Relaxed structures from a DFT study of interstitial H near the interface of GeO2 on Ge(001)

They can include metastable forms and reference structures, such as a clean host or a free molecule. Learned potentials proposed many of the starting structures, and made any amorphous part.

A periodic cell (Ge248H13O126, charge +1), relaxed in HSE06:
387
Lattice="11.3532 11.3532 0 -11.3532 11.3532 0 0.4811 -0.3806 28.5721" pbc="T T T"
H -7.016 9.296 0.067
H 4.316 9.318 0.064
O -6.347 16.199 0.136
O 5.011 16.187 0.138
O -5.54 11.891 0.578
O 5.802 11.905 0.571
O -2.769 8.235 0.811
O -8.196 14.185 0.845
O 3.158 14.181 0.85
O -2.778 19.597 0.806
H -0.19 5.439 1.049
H -0.192 16.794 1.032
Ge 2.019 7.425 1.303
Ge -1.585 9.472 1.326
Ge -4.149 12.713 1.322
Ge 7.198 12.714 1.324
Ge 2.024 18.778 1.298
Ge -1.589 20.83 1.319
Ge -1.167 4.367 1.536
Ge -7.491 9.167 1.498
Ge 3.854 9.172 1.498
Ge -9.382 13.005 1.45
Ge 1.969 13.008 1.463
Ge -7.079 15.385 1.524
Ge 4.274 15.383 1.528
Ge -1.168 15.726 1.532
Ge -3.897 7.116 1.662
Ge -3.9 18.472 1.657
Ge 0.189 8.386 2.678
Ge -8.302 11.175 2.718
Ge -2.746 11.194 2.659
Ge 3.046 11.175 2.726
Ge 8.604 11.194 2.658
Ge 0.191 19.743 2.667
Ge 0.172 2.746 2.758
Ge 2.934 5.634 2.764
Ge -5.449 14.132 2.836
Ge 0.169 14.107 2.76
Ge 5.901 14.132 2.842
Ge 2.935 16.99 2.763
Ge -5.616 8.359 2.866
Ge 5.733 8.361 2.86
Ge -2.618 5.588 3.031
Ge -2.618 16.947 3.027
Ge -1.283 12.615 4.093
Ge 10.07 12.612 4.092
Ge 1.54 4.191 4.198
Ge -9.836 9.876 4.152
Ge -4.167 9.866 4.176
Ge 1.515 9.875 4.16
Ge 7.183 9.865 4.173
Ge -6.865 12.602 4.168
Ge 4.486 12.602 4.172
Ge 1.54 15.55 4.199
Ge -4.101 4.159 4.319
Ge 4.395 6.911 4.278
Ge -1.144 7.033 4.278
Ge -4.099 15.515 4.314
Ge 4.397 18.263 4.28
Ge -1.143 18.392 4.271
Ge -8.337 14.076 5.538
Ge 3.014 14.079 5.539
Ge -2.643 2.685 5.606
Ge -8.396 8.421 5.585
Ge 2.959 8.421 5.588
Ge -2.683 8.454 5.575
Ge 0.106 11.255 5.6
Ge -2.644 14.042 5.605
Ge -2.682 19.809 5.571
Ge 0.108 22.605 5.597
Ge 0.198 5.577 5.697
Ge -5.502 11.252 5.673
Ge 5.853 11.251 5.672
Ge -5.541 16.898 5.71
Ge 0.197 16.936 5.695
Ge 5.81 16.897 5.714
Ge -1.253 4.131 7.039
Ge -4.087 7.021 7.013
Ge -6.958 9.817 7.024
Ge -1.295 9.847 7.046
Ge 4.399 9.817 7.024
Ge 10.059 9.845 7.044
Ge -9.787 12.682 6.968
Ge 1.565 12.687 6.97
Ge -1.253 15.489 7.037
Ge -4.084 18.375 7.011
Ge 1.605 7.003 7.079
Ge -4.066 12.665 7.062
Ge 7.287 12.661 7.063
Ge -6.96 15.455 7.063
Ge 4.39 15.456 7.066
Ge 1.604 18.358 7.079
Ge 0.18 2.723 8.448
Ge -2.688 5.579 8.416
Ge -5.515 8.413 8.448
Ge 0.137 8.412 8.45
Ge 5.842 8.413 8.447
Ge -8.384 11.258 8.403
Ge 2.973 11.263 8.399
Ge 0.18 14.083 8.449
Ge -2.685 16.936 8.417
Ge 3.007 5.559 8.487
Ge -2.678 11.253 8.503
Ge 8.677 11.251 8.503
Ge -5.508 14.069 8.467
Ge 5.843 14.067 8.465
Ge 3.005 16.915 8.489
Ge 0.136 19.764 8.452
Ge -4.1 4.178 9.842
Ge -9.78 9.835 9.838
Ge 1.581 9.839 9.829
Ge -6.962 12.649 9.841
Ge 4.388 12.655 9.844
Ge -4.096 15.536 9.844
Ge -1.229 1.316 9.89
Ge 1.578 4.135 9.894
Ge -6.91 6.987 9.884
Ge -1.284 6.98 9.859
Ge 4.447 6.985 9.879
Ge -4.119 9.83 9.897
Ge 7.238 9.827 9.898
Ge -1.23 12.675 9.888
Ge 1.574 15.494 9.899
Ge -1.282 18.334 9.866
Ge -2.657 2.788 11.247
Ge 0.183 -0.132 11.294
Ge 3.017 2.708 11.303
Ge -5.511 5.552 11.302
Ge 0.136 5.564 11.276
Ge 5.843 5.556 11.305
Ge -8.344 8.438 11.263
Ge -2.694 8.395 11.3
Ge 3.012 8.437 11.253
Ge 8.662 8.396 11.308
Ge -5.581 11.242 11.285
Ge 0.194 11.228 11.282
Ge 5.774 11.244 11.279
Ge -2.656 14.146 11.251
Ge 3.016 14.072 11.31
Ge 0.139 16.924 11.29
Ge 1.587 7.002 12.623
Ge -4.151 12.745 12.572
Ge 7.201 12.743 12.572
Ge 1.587 18.362 12.645
Ge 1.628 1.248 12.716
Ge 4.427 4.137 12.729
Ge -1.255 4.162 12.738
Ge -4.124 6.977 12.723
Ge 7.232 6.98 12.732
Ge -1.224 9.806 12.681
Ge 10.118 9.802 12.708
Ge 1.621 12.614 12.72
Ge -1.255 15.519 12.745
Ge 4.418 15.506 12.741
Ge -6.981 9.84 12.765
Ge 4.376 9.84 12.754
Ge -2.726 11.32 13.887
Ge 8.606 11.32 13.912
Ge 0.219 2.684 14.071
Ge -2.684 5.605 14.149
Ge 2.953 5.582 14.066
Ge -5.579 8.374 14.144
Ge 0.226 8.371 14.11
Ge 5.775 8.389 14.149
Ge 0.219 14.049 14.091
Ge -5.501 14.063 14.145
Ge 5.861 14.076 14.136
Ge 2.966 16.963 14.101
Ge 0.232 19.735 14.139
Ge -2.687 16.956 14.162
Ge -8.366 11.236 14.282
Ge 2.993 11.237 14.267
Ge -4.054 9.872 15.307
Ge 7.275 9.884 15.363
Ge -1.292 12.614 15.369
Ge 10.069 12.61 15.364
Ge 1.618 4.112 15.488
Ge -1.184 6.966 15.548
Ge 1.603 15.499 15.508
Ge -4.096 4.172 15.555
Ge 4.291 6.982 15.574
Ge -6.834 12.616 15.649
Ge 4.498 12.647 15.634
Ge -4.091 15.506 15.561
Ge -1.199 18.332 15.556
Ge 4.27 18.392 15.625
Ge 1.542 9.774 15.693
Ge 1.548 21.133 15.732
Ge -2.196 8.95 16.551
Ge 9.152 8.96 16.581
Ge -0.47 10.769 16.703
Ge 10.884 10.783 16.732
Ge -2.396 2.899 16.762
Ge -2.405 14.238 16.795
Ge 3.333 3.034 16.911
Ge -0.006 5.27 16.876
Ge 5.645 5.439 16.878
Ge -5.327 11.136 16.907
Ge 3.331 14.415 16.909
Ge -0.03 16.644 16.899
Ge 5.644 16.821 16.875
Ge 5.994 11.203 16.951
Ge 2.938 8.333 17.196
O -1.257 4.109 17.32
O -1.256 15.45 17.324
Ge 2.947 19.76 17.291
O 4.479 4.259 17.513
O 4.488 15.623 17.514
H -4.431 11.986 17.807
H 6.878 12.014 17.895
H 0.602 5.653 18.207
O -4.922 6.394 18.175
O 6.375 6.442 18.157
O -2.912 8.834 18.179
O 8.416 8.801 18.193
H 0.569 17.022 18.234
Ge 4.701 9.632 18.319
O -0.476 11.48 18.348
O -2.888 13.515 18.341
O 8.462 13.507 18.294
O 2.551 2.441 18.379
Ge -6.636 9.715 18.395
O 10.813 11.501 18.363
O 2.655 13.737 18.408
O 2.155 7.431 18.583
O 2.086 18.801 18.584
O -0.614 7.539 19.28
O -7.374 11.055 19.277
O 3.632 10.792 19.436
O -0.671 18.851 19.379
H 2.701 10.421 19.492
O 6.732 15.21 19.544
O -5.802 8.711 19.604
O 5.51 8.725 19.595
O -4.616 15.264 19.562
Ge -4.951 7.199 19.726
Ge 6.367 7.198 19.73
Ge -2.117 8.386 19.652
O 1.202 9.743 19.675
Ge -2.153 19.748 19.69
O 1.096 21.09 19.711
Ge 1.009 7.983 19.789
Ge -3.116 14.38 19.83
Ge 8.25 14.351 19.791
Ge 0.965 19.358 19.819
Ge -0.231 10.778 19.906
Ge 11.073 10.792 19.924
Ge 2.609 2.934 20.047
Ge 2.624 14.331 20.043
O -1.74 3.985 20.191
O -1.737 15.368 20.196
O 3.84 4.141 20.287
O 3.842 15.535 20.307
O 1.106 3.715 20.412
O -3.346 7.444 20.423
O 1.092 15.061 20.363
O 7.947 7.468 20.453
O -1.554 9.809 20.512
O 9.706 9.854 20.514
Ge 5.518 15.749 20.694
Ge -5.86 15.754 20.709
O -5.664 6.112 20.911
O 5.619 6.13 20.901
Ge -7.371 11.57 20.927
O 0.144 0.721 20.983
O 0.249 12.012 20.989
Ge 3.932 11.596 21.077
O -8.48 12.899 21.058
O 2.867 12.939 21.081
O 8.033 13.207 21.093
O 5.59 12.046 21.181
O -3.326 13.275 21.157
Ge -0.386 3.883 21.283
O -5.756 12.071 21.348
Ge -0.382 15.234 21.279
O 1.243 7.622 21.472
O 1.261 18.929 21.481
O -7.825 10.222 21.918
O -0.415 5.442 22.01
O 3.474 10.258 22.048
Ge 6.583 13.228 22.049
Ge -4.783 13.281 22.122
O 5.872 14.819 22.131
O -0.385 16.743 22.09
O -5.469 14.89 22.172
O -0.631 14.061 22.531
O -0.641 2.756 22.578
O -5.664 8.391 22.586
O 5.641 8.38 22.596
Ge -0.096 1.105 22.664
Ge -0.06 12.428 22.658
Ge 0.437 6.727 22.767
Ge 0.45 18.076 22.784
Ge -6.906 9.488 23.197
Ge 4.428 9.456 23.283
O -1.219 11.315 23.259
O 10.085 11.36 23.276
O 3.412 2.866 23.633
O -0.898 7.53 23.601
O 3.419 14.229 23.644
O -0.907 18.879 23.589
O 1.306 1.007 23.693
O -3.639 6.409 23.694
O 1.348 12.36 23.682
O 6.961 12.837 23.678
O -3.646 17.761 23.69
O 1.729 6.243 23.833
Ge 6.115 7.139 23.771
Ge -5.225 7.161 23.775
O -4.38 12.905 23.754
O 1.727 17.622 23.884
H 3.956 3.545 24.042
O 4.677 6.112 23.972
H 3.957 14.918 24.045
O 4.686 17.489 23.974
O -8.089 8.618 24.134
O -6.286 10.814 24.143
O 3.24 8.587 24.199
O 5.068 10.817 24.153
Ge 2.12 2.246 24.614
Ge -2.109 6.704 24.594
Ge 3.188 6.88 24.573
O -3.403 10.39 24.595
O 7.955 10.367 24.629
Ge 2.116 13.618 24.619
Ge -2.114 18.066 24.592
Ge 3.205 18.285 24.565
Ge -4.771 11.469 24.652
Ge 6.596 11.452 24.659
O 1.009 3.544 24.93
Ge -1.801 11.072 24.895
Ge 9.559 11.064 24.918
O 0.965 14.89 24.887
O -1.297 5.231 25.073
O -1.313 16.602 25.109
O -5.293 8.219 25.172
O 6.038 8.212 25.16
O -0.902 9.774 25.608
O 10.494 9.766 25.58
H -1.808 12.344 25.718
H 9.533 12.312 25.776
Ge -0.131 4.301 25.989
O -2.615 7.597 26.019
O -8.53 12.87 26.03
Ge -0.125 15.664 25.987
O -2.63 18.979 26.001
O 2.806 12.917 26.054
O 3.069 6.592 26.286
O -4.914 12.016 26.302
O 6.438 12.038 26.291
O 3.089 18.034 26.289
O 1.673 10.271 26.444
Ge -4.246 7.997 26.532
Ge 7.093 8.009 26.522
O -9.651 10.213 26.477
O -0.998 3.006 26.791
O -0.986 14.371 26.799
O 0.533 7.763 26.887
Ge 0.197 9.463 26.896
O 0.494 19.093 26.935
Ge 0.198 20.801 26.904
Ge -8.677 11.507 27.087
Ge 2.662 11.535 27.089
O 0.786 5.126 27.234
O 0.849 16.463 27.204
O -4.95 6.602 27.29
O 6.403 6.61 27.283
Ge 1.73 6.604 27.444
O 4.204 10.785 27.427
Ge 1.747 17.967 27.437
O -4.437 9.443 27.486
O 6.893 9.46 27.466
O -7.139 10.767 27.455
Ge 5.938 10.943 27.549
Ge -5.403 10.921 27.556
O -3.24 4.346 27.677
O -3.246 15.698 27.675
Ge -2 3.226 28.222
Ge -2.002 14.582 28.22
Ge -4.406 5.41 28.449
O -0.49 9.896 28.445
Ge -4.408 16.769 28.443
O -0.519 21.263 28.431
O -9.547 12 28.514
O 1.802 11.999 28.529
O -2.739 13.015 28.552
O 8.608 13.016 28.555

A periodic cell (Ge248H13O126, net moment 1 μB), relaxed in HSE06:
387
Lattice="11.3532 11.3532 0 -11.3532 11.3532 0 0.4811 -0.3806 28.5721" pbc="T T T"
H -7.031 9.294 0.062
H 4.308 9.314 0.065
O 5.027 16.144 0.144
O -6.348 16.2 0.136
O -5.549 11.911 0.579
O 5.786 11.901 0.562
O -2.769 8.232 0.819
O -8.198 14.192 0.841
O -2.782 19.6 0.803
O 3.153 14.173 0.852
H -0.207 5.44 1.043
H -0.189 16.791 1.032
Ge 2.013 7.424 1.32
Ge -1.587 9.47 1.339
Ge -4.15 12.718 1.324
Ge 7.177 12.709 1.325
Ge 2.015 18.779 1.298
Ge -1.597 20.837 1.317
Ge -9.386 13.013 1.445
Ge -1.176 4.369 1.548
Ge -7.498 9.166 1.495
Ge 3.851 9.169 1.501
Ge 1.962 13 1.459
Ge -7.079 15.388 1.524
Ge 4.267 15.371 1.537
Ge -1.167 15.725 1.53
Ge -3.896 7.113 1.672
Ge -3.901 18.474 1.657
Ge 0.186 8.387 2.691
Ge -8.304 11.18 2.708
Ge -2.749 11.196 2.662
Ge 3.043 11.172 2.727
Ge 8.597 11.197 2.657
Ge 0.187 19.75 2.664
Ge 0.172 2.75 2.76
Ge 2.936 5.635 2.771
Ge -5.448 14.137 2.837
Ge 0.168 14.104 2.759
Ge 2.933 16.99 2.759
Ge -5.618 8.363 2.861
Ge 5.732 8.362 2.861
Ge 5.894 14.125 2.853
Ge -2.619 5.59 3.045
Ge -2.616 16.949 3.024
Ge -9.836 9.884 4.144
Ge -1.282 12.615 4.094
Ge 10.069 12.615 4.089
Ge 1.542 4.192 4.202
Ge -4.169 9.867 4.176
Ge 1.516 9.876 4.166
Ge 7.184 9.866 4.175
Ge -6.866 12.604 4.163
Ge 4.481 12.596 4.179
Ge 1.542 15.548 4.195
Ge -4.102 4.157 4.322
Ge 4.399 6.913 4.283
Ge -1.144 7.034 4.289
Ge -4.096 15.519 4.314
Ge 4.399 18.264 4.273
Ge -1.141 18.395 4.267
Ge -8.332 14.077 5.538
Ge 3.015 14.081 5.54
Ge -2.639 2.687 5.606
Ge -8.389 8.429 5.571
Ge 2.963 8.423 5.592
Ge -2.682 8.459 5.578
Ge 0.109 11.259 5.603
Ge -2.639 14.046 5.603
Ge -2.678 19.811 5.57
Ge 0.11 22.61 5.593
Ge 0.203 5.578 5.703
Ge -5.501 11.256 5.67
Ge 5.855 11.25 5.675
Ge -5.535 16.901 5.713
Ge 0.202 16.94 5.689
Ge 5.811 16.9 5.711
Ge -1.248 4.132 7.041
Ge -4.084 7.022 7.013
Ge -6.954 9.818 7.019
Ge -1.29 9.849 7.047
Ge 4.405 9.818 7.028
Ge -9.783 12.684 6.967
Ge 1.569 12.69 6.972
Ge -1.245 15.493 7.032
Ge -4.076 18.378 7.012
Ge -1.287 21.202 7.04
Ge 1.612 7.004 7.083
Ge -4.062 12.667 7.056
Ge 7.293 12.664 7.06
Ge -6.954 15.457 7.063
Ge 4.395 15.46 7.063
Ge 1.616 18.368 7.062
Ge 0.188 2.726 8.449
Ge -2.681 5.583 8.416
Ge -5.508 8.417 8.446
Ge 5.852 8.416 8.448
Ge -8.377 11.26 8.401
Ge 2.98 11.267 8.4
Ge 0.187 14.09 8.447
Ge -2.674 16.939 8.415
Ge 0.153 19.77 8.439
Ge 3.017 5.562 8.489
Ge 0.145 8.416 8.451
Ge -2.673 11.259 8.499
Ge 8.684 11.254 8.499
Ge -5.499 14.07 8.463
Ge 5.851 14.072 8.46
Ge 3.012 16.928 8.476
Ge -4.092 4.182 9.84
Ge -9.772 9.84 9.837
Ge 1.591 9.841 9.829
Ge -6.952 12.65 9.837
Ge 4.4 12.661 9.841
Ge -4.085 15.536 9.838
Ge -1.222 1.318 9.888
Ge 1.587 4.137 9.894
Ge -6.904 6.99 9.879
Ge -1.274 6.982 9.86
Ge 4.459 6.987 9.879
Ge -4.109 9.831 9.893
Ge 7.248 9.833 9.896
Ge -1.222 12.679 9.882
Ge 1.587 15.51 9.885
Ge -1.26 18.341 9.85
Ge -2.648 2.792 11.245
Ge -2.646 14.145 11.247
Ge 0.191 -0.125 11.296
Ge 3.033 2.713 11.299
Ge -5.505 5.557 11.299
Ge 0.153 5.572 11.277
Ge 5.863 5.558 11.297
Ge -8.334 8.442 11.261
Ge -2.678 8.403 11.298
Ge 3.029 8.443 11.252
Ge 8.689 8.402 11.287
Ge -5.57 11.242 11.282
Ge 0.204 11.238 11.274
Ge 5.78 11.246 11.279
Ge 3.027 14.09 11.292
Ge 0.149 16.928 11.281
Ge 1.611 7.004 12.623
Ge -4.134 12.739 12.571
Ge 7.21 12.749 12.57
Ge 1.596 18.365 12.638
Ge 1.64 1.258 12.713
Ge 4.444 4.142 12.722
Ge -1.243 4.166 12.731
Ge -4.115 6.985 12.714
Ge 7.267 6.986 12.702
Ge -1.2 9.808 12.68
Ge 10.123 9.813 12.71
Ge 1.643 12.629 12.694
Ge -1.242 15.519 12.738
Ge 4.433 15.506 12.741
Ge -6.967 9.842 12.765
Ge 4.39 9.845 12.759
Ge -2.708 11.315 13.889
Ge 8.612 11.335 13.922
Ge 0.24 2.701 14.071
Ge -2.673 5.613 14.136
Ge 3.004 5.606 14.065
Ge -5.564 8.379 14.149
Ge 0.272 8.399 14.107
Ge 5.814 8.378 14.117
Ge 0.23 14.043 14.072
Ge -5.482 14.063 14.135
Ge 5.875 14.075 14.147
Ge -2.677 16.953 14.146
Ge 2.973 16.962 14.091
Ge 0.238 19.737 14.131
Ge -8.355 11.242 14.277
Ge 2.979 11.243 14.251
Ge -4.027 9.866 15.32
Ge 7.267 9.894 15.354
Ge -1.259 12.596 15.368
Ge 10.085 12.631 15.365
Ge 1.642 4.145 15.472
Ge -1.159 6.981 15.503
Ge 1.611 15.492 15.492
Ge -1.194 18.331 15.545
Ge -4.075 4.182 15.555
Ge 4.306 7.045 15.571
Ge -6.824 12.624 15.642
Ge 4.504 12.626 15.621
Ge -4.076 15.503 15.554
Ge 4.276 18.389 15.618
Ge 1.636 9.721 15.725
Ge 1.553 21.137 15.722
Ge -2.154 8.944 16.551
Ge 9.15 8.963 16.559
Ge -0.399 10.746 16.68
Ge 10.885 10.784 16.719
Ge -2.359 2.931 16.772
Ge 5.649 5.457 16.836
Ge -2.384 14.227 16.78
Ge 3.342 3.051 16.896
Ge 0.018 5.313 16.852
Ge -5.322 11.134 16.9
Ge 3.338 14.401 16.889
Ge -0.021 16.639 16.885
Ge 5.647 16.815 16.872
Ge 5.914 11.119 16.965
O -1.213 4.135 17.335
Ge 2.747 8.047 17.329
O -1.242 15.443 17.322
Ge 2.946 19.759 17.279
O 4.494 4.27 17.492
O 4.491 15.613 17.501
H -4.437 11.981 17.815
H 6.782 11.915 17.943
O 6.424 6.385 18.148
H 0.633 5.77 18.16
O -4.94 6.39 18.183
O -2.871 8.731 18.167
O 8.423 8.801 18.174
Ge 4.569 9.483 18.244
H 0.583 17.022 18.216
O -0.441 11.477 18.323
O -2.871 13.497 18.325
O 8.489 13.533 18.297
O 2.562 2.442 18.362
Ge -6.64 9.711 18.384
O 10.816 11.493 18.355
O 2.63 13.737 18.382
O 2.082 18.809 18.579
O 2.238 7.317 19.026
O -7.385 11.049 19.266
O 3.581 10.729 19.402
O -0.675 18.851 19.373
O -0.614 7.491 19.477
O 5.511 8.7 19.531
H 2.644 10.374 19.487
O -4.637 15.206 19.546
O 6.723 15.209 19.537
O -5.824 8.707 19.605
Ge -4.973 7.194 19.733
Ge 6.362 7.181 19.699
Ge -2.124 8.364 19.688
O 1.15 9.727 19.742
Ge -2.163 19.744 19.675
O 1.09 21.092 19.731
Ge -3.124 14.348 19.815
Ge 8.247 14.362 19.797
Ge 0.959 19.358 19.813
Ge -0.267 10.783 19.893
Ge 11.059 10.789 19.919
Ge 2.596 2.929 20.031
Ge 0.994 7.974 20.022
Ge 2.605 14.3 20.026
O -1.772 4.022 20.24
O -1.757 15.347 20.199
O 3.828 4.128 20.295
O 3.82 15.509 20.291
O 1.077 3.686 20.383
O 7.937 7.466 20.437
O 1.078 15.031 20.377
O -3.386 7.459 20.456
O 9.694 9.848 20.507
O -1.632 9.856 20.472
Ge -5.865 15.735 20.69
Ge 5.494 15.734 20.678
O -5.698 6.097 20.907
O 5.634 6.106 20.884
Ge -7.387 11.562 20.915
O 0.112 0.725 20.978
Ge 3.916 11.544 21.016
O 0.174 12.041 20.974
O -8.5 12.888 21.042
O 2.854 12.895 21.044
O 5.571 12.011 21.147
O -3.334 13.242 21.145
O 8.015 13.198 21.079
Ge -0.385 3.905 21.291
Ge -0.402 15.212 21.28
O -5.775 12.054 21.353
O 1.252 18.914 21.474
O 1.141 7.809 21.748
O -7.837 10.211 21.909
O -0.343 5.461 22.021
O 3.459 10.235 22.032
Ge 6.552 13.199 22.017
Ge -4.791 13.266 22.11
O 5.842 14.791 22.11
O -0.403 16.73 22.079
O -5.471 14.876 22.161
O -0.64 2.772 22.583
O -5.682 8.37 22.609
O 5.61 8.352 22.591
O -0.659 14.061 22.555
Ge -0.117 1.114 22.657
Ge -0.1 12.42 22.654
Ge 0.424 18.067 22.769
Ge 0.395 6.737 22.907
Ge -6.928 9.479 23.193
Ge 4.401 9.437 23.271
O -1.241 11.293 23.269
O 10.056 11.38 23.276
O 3.385 2.867 23.62
O 6.931 12.811 23.649
O 3.39 14.21 23.617
O -0.937 18.871 23.57
O 1.288 0.996 23.683
O -0.978 7.489 23.707
O 1.311 12.349 23.677
O -4.389 12.885 23.744
O -3.674 17.74 23.694
O -3.696 6.358 23.765
Ge -5.267 7.142 23.807
Ge 6.088 7.12 23.772
O 1.685 17.623 23.893
H 3.918 3.56 24.021
O 4.648 6.097 23.998
O 1.68 6.225 23.977
H 3.92 14.913 24.003
O 4.64 17.476 23.99
O -8.119 8.616 24.127
O -6.306 10.8 24.148
O 3.224 8.576 24.211
O 5.046 10.79 24.151
Ge 2.104 2.232 24.604
Ge 3.175 6.88 24.624
O -3.427 10.371 24.607
O 7.938 10.358 24.628
Ge 6.572 11.436 24.643
Ge -4.789 11.458 24.649
Ge 2.094 13.605 24.602
Ge -2.136 18.057 24.581
Ge 3.163 18.286 24.568
Ge -2.177 6.65 24.68
O 0.984 3.516 24.944
Ge -1.822 11.05 24.904
Ge 9.537 11.067 24.916
O 0.965 14.894 24.888
O -1.34 5.18 25.127
O -1.329 16.598 25.104
O -5.335 8.203 25.203
O 6.022 8.2 25.156
O -0.939 9.749 25.633
O 10.492 9.778 25.568
H -1.828 12.322 25.727
H 9.501 12.308 25.785
Ge -0.133 4.278 26.018
O -8.532 12.852 26.011
O 2.79 12.905 26.036
Ge -0.137 15.663 25.979
O -2.64 18.982 25.987
O -2.672 7.552 26.098
O 3.093 6.628 26.348
O -4.934 12.015 26.296
O 6.417 12.031 26.274
O 3.057 18.05 26.293
O 1.649 10.268 26.439
Ge 7.083 8.007 26.513
O -9.657 10.2 26.493
Ge -4.303 7.986 26.574
O -0.985 2.983 26.834
O -0.994 14.367 26.791
O 0.521 7.753 26.912
Ge 0.181 9.454 26.907
Ge 0.178 20.805 26.904
O 0.462 19.096 26.951
Ge -8.692 11.507 27.087
Ge 2.647 11.528 27.079
O 0.802 5.115 27.24
O 0.826 16.466 27.202
O -5.016 6.605 27.348
O 6.403 6.607 27.281
O 4.188 10.778 27.42
Ge 1.72 17.971 27.444
Ge 1.727 6.603 27.471
O -4.466 9.449 27.505
O 6.879 9.457 27.458
O -7.155 10.777 27.474
Ge 5.923 10.94 27.538
Ge -5.42 10.933 27.562
O -3.233 4.364 27.674
O -3.247 15.697 27.677
Ge -2.014 3.227 28.24
Ge -2.001 14.581 28.218
Ge -4.408 16.77 28.444
O -0.543 21.277 28.426
Ge -4.413 5.401 28.468
O -0.489 9.896 28.459
O -9.562 12.022 28.507
O 1.795 11.998 28.522
O -2.739 13.015 28.552
O 8.577 13.024 28.556
